Relaxed surfaces of PbZrO3 (Pm-3m)

Miller indices refer to the conventional cell with roughly a = 4.2 Å. A slab's termination, or an adsorbate's site, needn't be the most stable one. Unless it was free, the lattice is the bulk crystal's, which may come from another functional.

A (100) slab (24 O, 8 Pb and 8 Zr atoms), relaxed in r2SCAN with the first 16 atoms held:
40
Lattice="4.1596 0 0 0 8.3193 0 0 0 31.6386" pbc="T T F"
O 2.08 0 13.739
O 0 2.08 13.739
Zr 2.08 2.08 13.739
O 2.08 4.16 13.739
O 0 6.239 13.739
Zr 2.08 6.239 13.739
Pb 0 0 15.819
O 2.08 2.08 15.819
Pb 0 4.16 15.819
O 2.08 6.239 15.819
O 2.08 0 17.899
O 0 2.08 17.899
Zr 2.08 2.08 17.899
O 2.08 4.16 17.899
O 0 6.239 17.899
Zr 2.08 6.239 17.899
O 2.08 6.76 7.552
Pb 0 7.869 7.597
O 2.08 4.064 9.271
O 0 1.761 9.406
Zr 2.08 6.04 9.451
O 0 6.483 9.5
Zr 2.08 2.098 9.72
O 2.08 8.303 9.934
Pb 0 8.208 11.262
O 2.08 2.353 11.635
O 2.08 5.953 11.607
Pb 0 4.276 11.955
Pb 0 0.117 19.683
O 2.08 1.794 20.032
O 2.08 6.513 20.004
Pb 0 4.048 20.377
O 2.08 4.143 21.705
Zr 2.08 6.258 21.919
O 0 2.323 22.138
Zr 2.08 1.881 22.187
O 0 5.921 22.233
O 2.08 8.223 22.367
Pb 0 3.71 24.042
O 2.08 2.601 24.086

A (100) slab (12 O, 4 Pb and 4 Zr atoms), relaxed in r2SCAN with the first 10 atoms held:
20
Lattice="4.1596 0 0 0 4.1596 0 0 0 29.5587" pbc="T T F"
Pb 0 0 11.66
O 2.08 2.08 11.66
O 2.08 0 13.739
O 0 2.08 13.739
Zr 2.08 2.08 13.739
Pb 0 0 15.819
O 2.08 2.08 15.819
O 2.08 0 17.899
O 0 2.08 17.899
Zr 2.08 2.08 17.899
O 2.08 2.08 7.496
Pb 0 0 7.734
O 2.08 0 9.537
O 0 2.08 9.537
Zr 2.08 2.08 9.488
O 2.08 2.08 20.028
Pb 0 0 20.187
O 2.08 0 22.021
O 0 2.08 22.021
Zr 2.08 2.08 21.96

A (211) slab (21 O, 7 Pb and 7 Zr atoms), relaxed in r2SCAN with the first 13 atoms held:
35
Lattice="5.8826 0 0 0 7.2047 0 0 0 26.8872" pbc="T T F"
Zr 0 1.201 11.745
Pb 0 4.803 11.745
O 2.941 4.803 11.745
O 1.471 0 12.594
O 4.412 0 12.594
O 0 2.402 13.444
Pb 2.941 2.402 13.444
Zr 2.941 6.004 13.444
O 1.471 4.803 14.293
O 4.412 4.803 14.293
Pb 0 0 15.142
O 2.941 0 15.142
Zr 0 3.602 15.142
O 0.545 7.179 7.217
Pb 0.884 2.088 7.362
O 2.667 2.093 8.543
Zr 5.848 5.88 8.574
O 4.119 4.949 8.845
O 1.198 4.523 9.26
Zr 2.962 3.686 9.954
O 0.005 7.036 10.139
Pb 2.923 0.465 10.212
O 4.461 2.41 10.779
O 1.684 2.287 11.112
O 1.684 2.516 15.776
O 4.461 2.394 16.108
Pb 2.923 4.338 16.675
O 0.005 4.972 16.748
Zr 2.962 1.117 16.933
O 1.198 0.28 17.627
O 4.119 7.058 18.042
O 2.667 2.71 18.344
Zr 5.848 6.128 18.313
Pb 0.884 2.715 19.525
O 0.545 4.829 19.671
